Relaxed surfaces of KInCr2O8 (R-3)

Miller indices refer to the conventional cell with roughly a = 5.3 Å, c = 23.6 Å. A slab's termination, or an adsorbate's site, needn't be the most stable one. Unless it was free, the lattice is the bulk crystal's, which may come from another functional.

A (0001) slab (8 Cr, 4 In, 4 K and 32 O atoms), relaxed in r2SCAN+rVV10:
48
Lattice="5.1225 0 0 0 8.8725 0 0 0 30.0218" pbc="T T F"
K 5.1 0.022 8.009
O 0.078 2.788 7.997
O 2.512 7.595 7.979
Cr 0.004 2.94 9.581
Cr 2.541 7.423 9.577
O 4.423 4.368 10.028
O 1.685 6.102 10.042
O 4.248 1.632 10.136
O 4.122 7.33 10.069
O 1.534 2.855 10.19
O 1.821 8.777 10.195
In 5.11 5.891 11.341
In 2.569 1.494 11.441
O 0.988 4.493 12.62
O 3.38 5.792 12.597
O 0.721 7.459 12.614
O 3.545 0.042 12.67
O 0.829 1.31 12.682
O 3.316 3.075 12.665
Cr 2.557 4.465 13.147
Cr 5.121 8.838 13.171
O 2.553 4.497 14.743
O 0.01 8.806 14.769
K 5.117 2.958 14.99
K 2.566 7.393 15.032
O 2.551 1.545 15.253
O 0.009 5.855 15.279
Cr 2.563 1.513 16.85
Cr 0.004 5.886 16.875
O 1.732 0.169 17.34
O 4.139 1.437 17.351
O 1.84 2.893 17.408
O 4.304 4.559 17.424
O 1.573 5.859 17.401
O 4.367 7.277 17.356
In 5.114 8.857 18.581
In 2.574 4.46 18.681
O 0.74 1.574 19.827
O 1.028 7.497 19.832
O 3.435 8.719 19.886
O 3.562 3.021 19.953
O 0.877 4.249 19.98
O 3.261 5.983 19.994
Cr 0.02 2.929 20.444
Cr 2.557 7.411 20.441
K 2.584 1.457 22.013
O 0.049 2.756 22.043
O 2.484 7.563 22.025

A (0001) slab (12 Cr, 6 In, 6 K and 48 O atoms), relaxed in r2SCAN+rVV10 with the first 30 atoms held:
72
Lattice="5.1225 0 0 0 8.8725 0 0 0 37.2528" pbc="T T F"
O 0 0 14.765
O 2.561 4.436 14.765
K 0 2.957 15.011
K 2.561 7.394 15.011
O 2.561 1.479 15.257
O 0 5.915 15.257
Cr 2.561 1.479 16.854
Cr 0 5.915 16.854
O 1.731 0.142 17.371
O 4.134 1.428 17.371
O 1.819 2.866 17.371
O 4.293 4.579 17.371
O 1.572 5.864 17.371
O 4.38 7.302 17.371
In 0 0 18.626
In 2.561 4.436 18.626
O 0.742 1.571 19.882
O 3.55 3.008 19.882
O 0.83 4.294 19.882
O 3.304 6.007 19.882
O 0.989 7.444 19.882
O 3.391 8.73 19.882
Cr 0 2.957 20.399
Cr 2.561 7.394 20.399
O 0 2.957 21.996
O 2.561 7.394 21.996
K 2.561 1.479 22.242
K 0 5.915 22.242
O 0 0 22.488
O 2.561 4.436 22.488
K 5.108 0.023 8.025
O 0.068 2.819 7.992
O 2.523 7.565 7.993
Cr 0.007 2.956 9.578
Cr 2.548 7.413 9.593
O 4.431 4.38 10.045
O 4.254 1.642 10.125
O 1.691 6.099 10.076
O 4.127 7.329 10.093
O 1.541 2.862 10.173
O 1.824 8.776 10.19
In 2.572 1.498 11.424
In 5.113 5.895 11.374
O 0.995 4.487 12.641
O 3.388 5.781 12.64
O 0.723 7.471 12.64
O 3.546 0.05 12.659
O 0.828 1.327 12.658
O 3.324 3.068 12.658
Cr 2.564 4.445 13.168
Cr 5.12 8.864 13.168
Cr 0.003 0.009 24.085
Cr 2.559 4.427 24.085
O 4.399 1.401 24.612
O 1.734 3.091 24.613
O 4.127 4.386 24.611
O 1.799 5.805 24.595
O 4.294 7.546 24.595
O 1.577 8.822 24.594
In 2.55 7.374 25.829
In 0.009 2.977 25.879
O 3.299 0.096 27.063
O 3.581 6.011 27.079
O 0.868 7.231 27.127
O 0.995 1.543 27.16
O 3.431 2.773 27.177
O 0.691 4.492 27.207
Cr 2.574 1.46 27.659
Cr 5.116 5.916 27.675
K 0.014 8.849 29.228
O 2.599 1.308 29.259
O 5.054 6.054 29.261
